Relaxed surfaces of ZrCoIn (P-62m)

Miller indices refer to the conventional cell with roughly a = 7.4 Å, c = 3.3 Å. A slab's termination, or an adsorbate's site, needn't be the most stable one. Unless it was free, the lattice is the bulk crystal's, which may come from another functional.

A (11-21) slab (15 Co, 15 In and 15 Zr atoms, net moment 6.9 μB), relaxed in r2SCAN+rVV10 with the first 13 atoms held:
45
Lattice="8.0932 0 0 -1.9542 7.8537 0 0 0 26.1677" pbc="T T F"
In 4.377 5.611 11.136
Co 2.79 3.569 11.223
Co 6.836 1.843 12.463
Co 0.138 7.079 12.463
Zr 6.857 4.642 12.714
Zr 2.849 7.775 12.714
In 4.388 2.84 13.123
In 1.696 4.933 13.131
Zr 1.454 1.86 13.203
In 5.772 7.396 13.618
Co 4.185 5.354 13.704
Co 3.487 1.01 14.945
Co 0.138 3.628 14.945
Co 5.575 3.535 7.827
Co 2.082 6.263 7.824
Zr 4.129 0.944 7.941
Zr -0.082 4.261 7.939
In -0.46 7.21 7.938
In 7.1 1.303 7.951
In 2.951 3.783 8.298
Zr 4.778 6.077 8.353
Co 1.422 1.815 8.765
Co 5.435 0.031 9.925
Co -1.284 5.283 9.936
Zr 5.462 2.837 10.233
Zr 1.436 5.994 10.226
Zr 0.068 0.094 10.666
In 2.991 1.058 10.688
In 0.304 3.158 10.687
Zr 6.146 1.74 15.212
Zr 0.208 6.381 15.226
In 5.773 4.712 15.641
In 3.183 6.743 15.646
Zr 2.865 3.66 15.667
In 1.024 1.317 15.956
Co 5.668 7.211 16.732
Co 4.773 2.796 17.355
Co 1.577 5.321 17.366
Zr 3.41 0.377 17.546
Zr -0.455 3.414 17.531
Zr 4.161 5.363 18.139
In 6.179 0.782 18.419
Co 0.677 0.86 18.41
In -0.688 6.198 18.46
In 2.316 2.968 18.649

A (21-30) slab (15 Co, 15 In and 15 Zr atoms, net moment 5.1 μB), relaxed in r2SCAN+rVV10 with the first 13 atoms held:
45
Lattice="3.3599 0 0 0 19.48 0 0 0 26.2468" pbc="T T F"
In 1.68 5.464 11.194
Zr 0 11.139 11.359
Co 1.68 18.089 11.517
Co 0 13.914 12.32
In 1.68 1.026 12.796
Zr 0 3.612 12.807
Zr 0 7.512 12.794
In 1.68 15.772 12.971
Co 1.68 9.74 13.123
In 1.68 12.422 13.604
Zr 0 18.096 13.769
Co 1.68 5.566 13.927
Co 0 1.391 14.73
Co 0 0.137 7.718
In 1.68 6.793 7.743
In 1.68 2.084 7.91
Zr 0 9.402 8.105
Zr 0 12.997 8.124
Co 1.68 15.17 8.375
In 1.68 17.877 8.643
Zr 0 4.208 9.102
Co 1.68 11.129 9.064
Co 0 6.905 9.771
Zr 0 0.577 10.286
Zr 0 16.11 10.406
In 1.68 13.511 10.46
In 1.68 8.772 10.559
Co 1.68 2.811 10.682
Zr 0 14.529 15.233
In 1.68 3.223 15.338
In 1.68 7.955 15.252
Zr 0 10.543 15.266
Co 1.68 16.74 15.567
In 1.68 19.419 15.945
Zr 0 5.489 16.166
Co 1.68 12.586 16.315
Co 0 8.444 17.221
Zr 0 1.954 17.611
Zr 0 17.66 17.567
In 1.68 15.124 17.805
Co 1.68 4.113 17.87
In 1.68 10.213 18.11
Zr 0 12.659 18.171
In 1.68 6.791 18.364
Co 1.68 0.067 18.648

A (21-31) slab (18 Co, 18 In and 18 Zr atoms, net moment 8.1 μB), relaxed in r2SCAN+rVV10 with the first 21 atoms held:
54
Lattice="8.0932 0 0 -0.5593 9.9526 0 0 0 26.6263" pbc="T T F"
In 5.772 8.997 11.15
In 1.696 6.491 11.293
Co 6.836 3.332 11.417
Co 4.185 7.041 11.743
In 4.388 4.462 11.807
Co 2.092 0.797 12.069
Zr 4.803 1.533 12.139
Zr 1.454 3.532 12.128
Zr 0.159 8.452 12.92
In 7.726 1.392 13.109
In 3.091 8.838 13.251
Co 0.138 5.679 13.375
Co 5.58 9.388 13.701
In 5.783 6.809 13.765
Co 3.487 3.144 14.028
Zr 6.198 3.88 14.097
Zr 2.849 5.879 14.087
Zr 2.113 0.846 14.879
In 1.028 3.739 15.067
In 5.045 1.232 15.21
Co 1.533 8.026 15.333
In 1.619 0.053 7.781
Co 7.213 1.459 7.949
Co 3.789 9.682 8.034
Zr 6.471 8.795 8.289
Co 6.999 6.202 8.449
Zr 1.326 6.951 8.381
In 4.395 6.735 8.886
Zr 5.603 3.682 9.148
In 0.459 4.043 9.083
Co 5.535 1.108 9.459
In 2.982 2.165 9.66
Co 2.874 4.821 9.707
Co 0.139 8.372 10.115
Zr 0.087 1.169 10.228
Zr 2.774 9.152 10.256
Zr 6.854 6.078 10.974
In 7.171 9.152 15.654
Co 7.544 1.761 15.804
Co 4.898 5.52 16.019
Zr 7.625 6.227 16.012
Zr 4.243 8.246 16
Zr 3.515 3.268 16.737
Co 3.497 0.353 17.202
In 2.421 6.137 17.16
In 6.441 3.561 17.327
Co 0.873 4.147 17.611
Co 6.266 7.828 17.825
Zr 0.928 8.708 17.809
Zr 6.237 0.569 17.882
In 1.216 1.653 17.909
Zr 5.063 5.828 18.524
In 3.754 8.487 18.991
In -0.091 6.046 19.083

A (30-31) slab (18 Co, 18 In and 18 Zr atoms, net moment 5.8 μB), relaxed in r2SCAN+rVV10 with the first 21 atoms held:
54
Lattice="7.3628 0 0 3.6814 11.9273 0 0 0 25.424" pbc="T T F"
Zr 5.894 9.878 10.739
Zr 2.937 5.679 11.092
Co 7.363 5.679 11.092
Zr 5.894 1.48 11.446
In 8.353 3.35 11.632
Co 3.681 3.123 11.991
In 5.394 7.095 11.997
Co 3.681 11.075 11.991
In 8.341 10.852 12.343
Zr 2.213 0.791 12.535
Zr 2.937 8.519 12.889
Co 7.363 8.519 12.889
Zr 5.894 4.319 13.242
In 8.353 6.189 13.428
Co 7.363 1.987 13.787
Co 3.681 5.963 13.787
In 5.394 9.935 13.793
In 4.66 1.764 14.139
Zr 2.213 3.63 14.332
Co 7.363 11.358 14.685
Zr 10.3 11.358 14.685
Co 9.497 10.589 7.274
Zr 6.982 11.65 7.799
In 4.67 9.668 7.86
Zr 9.635 7.87 8.022
In 5.632 1.374 8.253
Co 7.432 9.408 8.508
In 8.424 5.14 8.557
Co 3.648 5.673 8.632
Zr 5.828 7.104 8.991
Co 7.479 2.878 9.276
Zr 3.008 2.736 9.478
In 0.947 0.464 9.67
Zr 9.592 10.504 9.765
In 5.442 4.269 10.095
Co 3.689 0.311 10.215
Co 3.697 8.196 10.163
In 8.333 7.974 10.599
Zr 5.88 7.153 15.017
In 8.318 9.057 15.19
Co 7.404 4.805 15.609
Co 3.68 8.823 15.591
In 1.75 0.833 15.706
Zr 2.269 6.536 16.032
In 4.691 4.672 16.174
Zr 6.62 2.318 16.311
Co 3.772 2.283 16.511
Zr 5.77 9.9 16.794
Co 3.62 11.299 17.114
Co 7.346 7.524 17.195
In 8.374 11.891 17.196
In 1.801 3.729 17.347
Zr 9.72 9.2 17.716
In 4.686 7.28 17.857

A (10-10) slab (12 Co, 12 In and 12 Zr atoms, net moment 3.8 μB), relaxed in r2SCAN+rVV10:
36
Lattice="3.3599 0 0 0 14.7255 0 0 0 27.7597" pbc="T T F"
In 1.68 9.475 7.174
Co 0 7.567 7.654
Zr 0 11.778 7.904
In 1.68 6.201 9.086
In 1.68 13.943 9.091
Co 1.68 11.101 9.623
Co 1.68 3.608 9.756
Zr 0 8.763 9.922
Zr 0 1.492 10.182
Zr 0 12.527 11.304
Zr 0 5.095 11.366
Co 1.68 7.326 11.682
Co 1.68 14.706 11.751
In 1.68 10.025 12.107
In 1.68 2.656 12.286
Zr 0 0.643 13.877
Co 0 3.735 13.879
In 1.68 5.687 13.885
Zr 0 8.119 13.865
Co 0 10.964 13.87
In 1.68 12.932 13.872
In 1.68 2.655 15.47
In 1.68 10.013 15.624
Co 1.68 14.698 15.997
Co 1.68 7.337 16.056
Zr 0 5.107 16.409
Zr 0 12.517 16.434
Zr 0 1.475 17.564
Zr 0 8.742 17.811
Co 1.68 3.596 17.99
Co 1.68 11.08 18.116
In 1.68 6.205 18.668
In 1.68 13.932 18.654
Zr 0 11.765 19.847
Co 0 7.568 20.112
In 1.68 9.467 20.587

A (21-31) slab (18 Co, 18 In and 18 Zr atoms, net moment 8.1 μB), relaxed in r2SCAN+rVV10 with the first 23 atoms held:
54
Lattice="8.0932 0 0 -0.5593 9.9526 0 0 0 26.4874" pbc="T T F"
Co 5.58 9.388 11.09
In 5.783 6.809 11.154
Co 3.487 3.144 11.417
Zr 6.198 3.88 11.486
Zr 2.849 5.879 11.476
Zr 2.113 0.846 12.267
In 1.028 3.739 12.456
In 5.045 1.232 12.598
Co 1.533 8.026 12.722
Co 7.534 1.782 13.049
In 7.178 9.156 13.112
Co 4.882 5.491 13.375
Zr 7.593 6.227 13.445
Zr 4.244 8.226 13.434
Zr 3.508 3.193 14.226
In 2.423 6.086 14.414
In 6.44 3.579 14.557
Co 3.487 0.421 14.681
Co 0.836 4.129 15.007
In 1.039 1.55 15.071
Co 6.277 7.838 15.333
Zr 6.198 0.621 15.392
Zr 0.894 8.574 15.403
Zr 0.349 1.137 7.761
Co 0.315 8.608 7.809
Zr 2.73 9.181 7.814
In 5.794 9.048 8.277
Zr 6.972 6.016 8.534
In 1.83 6.373 8.498
Co 6.915 3.439 8.957
In 4.352 4.524 8.996
Co 4.238 7.176 9.098
Co 2.121 0.762 9.449
Zr 4.686 1.596 9.581
Zr 1.467 3.476 9.59
Zr 0.183 8.408 10.345
In 7.691 1.359 10.528
Co 0.151 5.656 10.71
In 3.108 8.844 10.711
Zr 4.937 5.543 16.122
In 3.795 8.404 16.315
Co 4.835 2.604 16.432
In -0.214 5.947 16.641
Co 2.293 6.491 17.123
Co 0.072 0.266 17.228
Zr 2.978 0.974 17.245
In 2.462 3.899 17.203
Zr 7.509 2.953 17.265
Zr 6.317 8.193 17.899
Co 5.014 3.773 18.332
In 1.144 8.471 18.54
In 5.78 0.979 18.56
Co 3.689 8.799 18.881
In 4.144 6.228 19.059

A (10-11) slab (12 Co, 12 In and 12 Zr atoms, net moment 4.1 μB), relaxed in r2SCAN+rVV10 with the first 14 atoms held:
36
Lattice="7.3628 0 0 3.6814 7.2074 0 0 0 26.5928" pbc="T T F"
Co 3.681 0.469 11.163
Zr 2.937 3.133 11.658
Co 7.363 3.133 11.658
Co 3.681 5.796 12.154
In 8.341 5.427 12.348
Zr 5.894 0.882 12.844
In 5.394 3.91 13.148
Zr 5.894 6.949 13.445
In 8.353 2.411 13.938
Co 3.681 2.035 14.135
Zr 2.937 4.699 14.631
Co 7.363 4.699 14.631
Co 7.363 0.155 15.126
In 8.341 6.994 15.321
Zr 5.727 3.791 7.769
In 4.577 6.524 7.939
Co 7.217 6.122 8.461
Co 7.299 1.593 8.65
Zr 2.995 1.465 8.82
In 8.492 3.846 9.071
Co 3.808 4.199 9.268
Zr 9.561 6.489 9.871
In 5.401 2.291 10.252
Zr 5.923 5.343 10.511
In 0.973 0.834 10.969
Zr 5.929 2.476 15.804
In 5.399 5.542 16.048
Zr 2.219 1.358 16.391
Co 3.774 3.638 17.001
In 8.463 3.943 17.208
Zr 10.292 6.332 17.512
Co 7.317 6.202 17.662
Co 7.256 1.633 17.936
In 4.575 1.312 18.354
Zr 5.718 4.073 18.553
In 5.372 7.156 19.047

A (20-21) slab (15 Co, 15 In and 15 Zr atoms, net moment 3.8 μB), relaxed in r2SCAN+rVV10 with the first 16 atoms held:
45
Lattice="7.3628 0 0 3.6814 9.2636 0 0 0 25.8799" pbc="T T F"
In 5.394 6.088 11.442
Zr 5.894 3.124 12.125
Co 7.363 0.73 12.208
In 4.66 0.443 12.51
Zr 2.937 7.312 12.593
Co 7.363 7.312 12.593
In 8.353 4.922 12.671
Co 3.681 4.63 12.978
Zr 2.213 2.237 13.061
In 5.394 8.526 13.754
Zr 5.894 5.561 14.438
Co 7.363 3.167 14.52
In 4.66 2.88 14.823
Co 3.681 0.486 14.906
Zr 6.618 0.486 14.906
In 8.353 7.36 14.984
In 8.443 4.674 7.69
Zr 9.482 7.522 7.723
In 4.705 9.156 7.773
Co 7.411 2.26 7.903
Co 3.632 5.37 7.884
Zr 2.996 2.172 8.176
Zr 5.929 6.583 8.523
Co 7.339 8.98 8.56
In 5.433 3.612 8.955
Zr 5.912 0.675 9.768
Co 3.674 7.496 9.836
Co 7.351 4.895 10.168
Zr 2.976 4.836 10.292
In 8.365 7.256 10.306
In 8.325 2.498 10.368
Co 3.674 2.145 10.616
Zr 5.863 9.053 10.734
Zr 2.257 4.699 15.334
Co 3.702 7.098 15.35
In 1.761 1.721 16.156
Zr 5.835 8.011 16.69
Co 7.4 5.555 16.778
Zr 6.64 3.051 17.042
Co 3.771 2.971 17.244
Co 7.329 0.055 17.297
In 4.719 5.356 17.372
In 4.714 0.614 17.496
Zr 9.671 7.178 17.507
In 1.813 4.224 18.324
